Relaxed structures: Fm-3m Pb(111) on R-3m KYS2(0001)

8 cells of Pb(111) on 6 of KYS2(0001), with [10-1] along [1-100]; the film is strained by −0.6% and −0.6% in the plane and +1.0% along its normal. The learned potential PET-MAD placed the film on the substrate, for up to three pairs of terminations. DFT then relaxed up to 6 Å on each side of the interface, with the rest of the substrate held and the rest of the film rigid, and the same atoms of each slab alone.

The interface (K18Pb40S36Y18), relaxed in r2SCAN+rVV10:
112
Lattice="-6.0398 -3.4871 0 6.0398 -10.4613 0 0 0 50.4" pbc="T T F"
K 1.987 -10.478 7.263
K -0.027 -6.991 7.263
K -2.04 -3.504 7.263
S 0.005 -11.619 9.139
S -2.008 -8.132 9.139
S 2.004 -8.141 9.101
S -0.009 -4.654 9.101
S -4.022 -4.645 9.139
S -2.022 -1.166 9.101
Y -0.021 -9.311 10.626
Y 4.042 -9.292 10.578
Y -2.035 -5.824 10.626
Y 2.029 -5.805 10.578
Y -4.048 -2.337 10.626
Y 0.015 -2.318 10.578
S 2.028 -10.451 12.092
S 6.023 -10.469 12.094
S 0.015 -6.964 12.092
S 4.01 -6.982 12.094
S -1.998 -3.477 12.092
S 1.997 -3.495 12.094
K 0 -11.624 14.223
K -2.013 -8.136 14.223
K 2.013 -8.136 14.223
K -4.026 -4.649 14.223
K 0 -4.649 14.223
K -2.013 -1.162 14.223
S 0 -9.299 16.374
S 4.026 -9.299 16.374
S -2.013 -5.812 16.374
S 2.013 -5.812 16.374
S -4.027 -2.325 16.374
S 0 -2.325 16.374
Y 2.013 -10.461 17.86
Y 0 -6.974 17.86
Y 4.027 -6.974 17.86
Y -2.013 -3.487 17.86
Y 2.013 -3.487 17.86
Y 0 0 17.86
S 0 -11.624 19.345
S -2.013 -8.136 19.345
S 2.013 -8.136 19.345
S -4.026 -4.649 19.345
S 0 -4.649 19.345
S -2.013 -1.162 19.345
K 0 -9.299 21.496
K 4.026 -9.299 21.496
K -2.013 -5.812 21.496
K 2.013 -5.812 21.496
K -4.027 -2.325 21.496
K 0 -2.325 21.496
S -2.002 -10.458 23.641
S 2.009 -10.47 23.646
S -4.019 -6.975 23.646
S -0.01 -6.983 23.648
S -6.027 -3.49 23.64
S -2.023 -3.502 23.648
Y -0.015 -11.64 25.142
Y 2.032 -8.125 25.119
Y 0.015 -4.646 25.133
Y -1.99 -1.164 25.119
Y -2.034 -8.148 25.156
Y -4.045 -4.674 25.158
S -0.001 -9.301 26.602
S 4.04 -9.301 26.597
S -2.008 -5.816 26.625
S 2.015 -5.819 26.605
S -4.023 -2.341 26.601
S -0.008 -2.331 26.612
K 2.023 -10.475 28.404
K 0.029 -6.989 28.491
K -2.023 -3.491 28.51
Pb 5.485 -10.07 31.067
Pb -0.525 -10.213 31.176
Pb 2.594 -8.379 31.275
Pb 2.475 -11.882 31.614
Pb 2.558 -4.983 31.762
Pb -3.625 -4.833 31.846
Pb -0.512 -3.035 31.894
Pb -0.529 -6.659 32.008
Pb 1.252 -9.714 34.055
Pb 4.311 -8.004 34.066
Pb 4.309 -11.449 34.368
Pb -4.786 -2.772 34.386
Pb -1.748 -8.076 34.615
Pb 1.338 -6.29 34.609
Pb -1.741 -4.523 34.595
Pb 1.285 -2.775 34.629
Pb 0.29 -11.521 37.39
Pb 3.309 -9.777 37.39
Pb 0.29 -8.034 37.39
Pb -2.73 -6.29 37.39
Pb 3.309 -6.29 37.39
Pb 0.29 -4.546 37.39
Pb -2.73 -2.803 37.39
Pb 0.29 -1.059 37.39
Pb 2.296 -11.522 40.335
Pb -0.724 -9.778 40.335
Pb 5.316 -9.778 40.335
Pb 2.296 -8.035 40.335
Pb -0.724 -6.291 40.335
Pb -3.744 -4.548 40.335
Pb 2.296 -4.548 40.335
Pb -0.724 -2.804 40.335
Pb 1.296 -9.77 43.116
Pb -1.724 -8.027 43.116
Pb 4.316 -8.027 43.116
Pb 1.296 -6.283 43.116
Pb -1.724 -4.539 43.116
Pb -4.744 -2.796 43.116
Pb 1.296 -2.796 43.116
Pb -1.724 -1.052 43.116

The strained slab of Fm-3m Pb(111) alone (Pb40), relaxed in r2SCAN+rVV10:
40
Lattice="-6.0398 -3.4871 0 6.0398 -10.4613 0 0 0 25.6" pbc="T T F"
Pb 2.459 -11.8 7.086
Pb -0.56 -10.056 7.093
Pb 5.48 -10.057 7.087
Pb 2.452 -8.316 7.093
Pb -0.566 -6.572 7.089
Pb -3.586 -4.829 7.083
Pb 2.452 -4.828 7.09
Pb -0.561 -3.082 7.083
Pb 1.406 -9.982 9.879
Pb -1.616 -8.238 9.879
Pb 4.422 -8.236 9.879
Pb 1.402 -6.492 9.879
Pb -1.619 -4.749 9.875
Pb -4.638 -3.006 9.875
Pb 1.405 -3.008 9.874
Pb -1.616 -1.265 9.875
Pb 0.394 -11.713 12.791
Pb 3.414 -9.969 12.791
Pb 0.394 -8.226 12.791
Pb -2.626 -6.482 12.791
Pb 3.414 -6.482 12.791
Pb 0.394 -4.738 12.791
Pb -2.626 -2.995 12.791
Pb 0.394 -1.251 12.791
Pb 2.4 -11.714 15.736
Pb -0.62 -9.97 15.736
Pb 5.42 -9.97 15.736
Pb 2.4 -8.227 15.736
Pb -0.62 -6.483 15.736
Pb -3.64 -4.74 15.736
Pb 2.4 -4.74 15.736
Pb -0.62 -2.996 15.736
Pb 1.4 -9.962 18.517
Pb -1.62 -8.219 18.517
Pb 4.42 -8.219 18.517
Pb 1.4 -6.475 18.517
Pb -1.62 -4.731 18.517
Pb -4.639 -2.988 18.517
Pb 1.4 -2.988 18.517
Pb -1.619 -1.244 18.517
